Relaxed crystal structures

CaSnCl4 (C2/m), relaxed in HSE06+D3:
{"group": "C2/m", "cell": {"a": 13.281, "b": 4.137, "c": 7.257, "beta": 122.46}, "sites": [["Ca", "2a", 0, 0, 0], ["Sn", "2d", 0, 0.5, 0.5], ["Cl", "4i", 0.1274, 0, 0.8054], ["Cl", "4i", 0.3751, 0, 0.7192]]}

CaSnF4 (P4/nmm), relaxed in HSE06+D3:
{"group": "P4/nmm", "origin": 2, "cell": {"a": 4.204, "c": 9.843}, "sites": [["Ca", "2c", 0.25, 0.25, 0.1028], ["Sn", "2c", 0.75, 0.75, 0.3654], ["F", "2a", 0.75, 0.25, 0], ["F", "4f", 0.75, 0.25, 0.2929], ["F", "2c", 0.75, 0.75, 0.1556]]}

BaSnF4 (P4/nmm), relaxed in HSE06+D3:
{"group": "P4/nmm", "origin": 2, "cell": {"a": 4.324, "c": 10.801}, "sites": [["Ba", "2c", 0.25, 0.25, 0.1359], ["Sn", "2c", 0.75, 0.75, 0.3802], ["F", "2a", 0.75, 0.25, 0], ["F", "4f", 0.75, 0.25, 0.32], ["F", "2c", 0.75, 0.75, 0.1891]]}

BaPbF4 (P4/nmm), relaxed in HSE06+D3:
{"group": "P4/nmm", "origin": 2, "cell": {"a": 4.523, "c": 10.119}, "sites": [["Ba", "2c", 0.25, 0.25, 0.1294], ["Pb", "2c", 0.75, 0.75, 0.3867], ["F", "2a", 0.75, 0.25, 0], ["F", "4f", 0.75, 0.25, 0.3255], ["F", "2c", 0.75, 0.75, 0.1744]]}

BeSnF4 (P21/m), relaxed in HSE06+D3:
{"group": "P2_1/m", "cell": {"a": 5.105, "b": 6.944, "c": 4.864, "beta": 94.39}, "sites": [["Sn", "2e", 0.1368, 0.25, 0.2245], ["Be", "2e", 0.6032, 0.25, 0.7285], ["F", "2e", 0.3279, 0.25, 0.8512], ["F", "2e", 0.5377, 0.25, 0.4105], ["F", "4f", 0.7663, 0.0724, 0.8205]]}

BeGeF4 (P21/m), relaxed in HSE06+D3:
{"group": "P2_1/m", "cell": {"a": 5.09, "b": 6.717, "c": 4.749, "beta": 92.31}, "sites": [["Ge", "2e", 0.1677, 0.25, 0.2258], ["Be", "2e", 0.6059, 0.25, 0.723], ["F", "2e", 0.3316, 0.25, 0.8708], ["F", "2e", 0.5203, 0.25, 0.3994], ["F", "4f", 0.7648, 0.0649, 0.7982]]}

PbBeF4 (P-3m1), relaxed in HSE06+D3:
{"group": "P-3m1", "cell": {"a": 5.309, "c": 7.055}, "sites": [["Pb", "2d", "1/3", "2/3", 0.3224], ["Be", "2d", "2/3", "1/3", 0.2121], ["F", "2d", "2/3", "1/3", -0.004], ["F", "6i", 0.3594, 0.1797, 0.2985]]}

BeGeF4 (R3), relaxed in HSE06+D3:
{"group": "R3", "cell": {"a": 5.779, "c": 10.582}, "sites": [["Ge", "3a", 0, 0, 0], ["Be", "3a", "2/3", "1/3", 0.0047], ["F", "3a", "2/3", "1/3", 0.1559], ["F", "9b", 0.3975, 0.0998, -0.0383]]}

BeGeF4 (R3), relaxed in HSE06+D3:
{"group": "R3", "cell": {"a": 4.831, "c": 12.794}, "sites": [["Ge", "3a", 0, 0, 0], ["Be", "3a", "1/3", "2/3", 0.1418], ["F", "3a", "1/3", "2/3", 0.257], ["F", "9b", 0.0704, 0.339, 0.0942]]}

BeGeF4 (C2221), relaxed in HSE06+D3:
{"group": "C222_1", "cell": {"a": 5.135, "b": 8.485, "c": 7.863}, "sites": [["Ge", "4a", 0.4594, 0, 0], ["Be", "4b", 0, 0.1813, 0.25], ["F", "8c", 0.2037, 0.0669, 0.1625], ["F", "8c", 0.3622, 0.7788, 0.1154]]}

BeGeF4 (P21), relaxed in HSE06+D3:
{"group": "P2_1", "cell": {"a": 4.987, "b": 4.598, "c": 7.635, "beta": 106.23}, "sites": [["Ge", "2a", 0.6927, 0.515, 0.3436], ["Be", "2a", 0.0932, 0.1934, 0.1136], ["F", "2a", 0.0692, -0.1308, 1.0573], ["F", "2a", 0.9656, 0.2469, 0.272], ["F", "2a", 0.4043, 0.2836, 0.167], ["F", "2a", 0.6945, 0.2522, 0.5177]]}

PbBeF4 (P21), relaxed in HSE06+D3:
{"group": "P2_1", "cell": {"a": 5.238, "b": 4.454, "c": 6.991, "beta": 105.66}, "sites": [["Pb", "2a", 0.6768, 0.567, 0.3358], ["Be", "2a", 0.1142, 0.094, 0.1173], ["F", "2a", 0.0902, 0.7532, 0.06], ["F", "2a", 1.0329, 0.143, 0.3082], ["F", "2a", 0.3926, 0.1938, 0.1222], ["F", "2a", 0.6612, 0.1412, 0.5185]]}
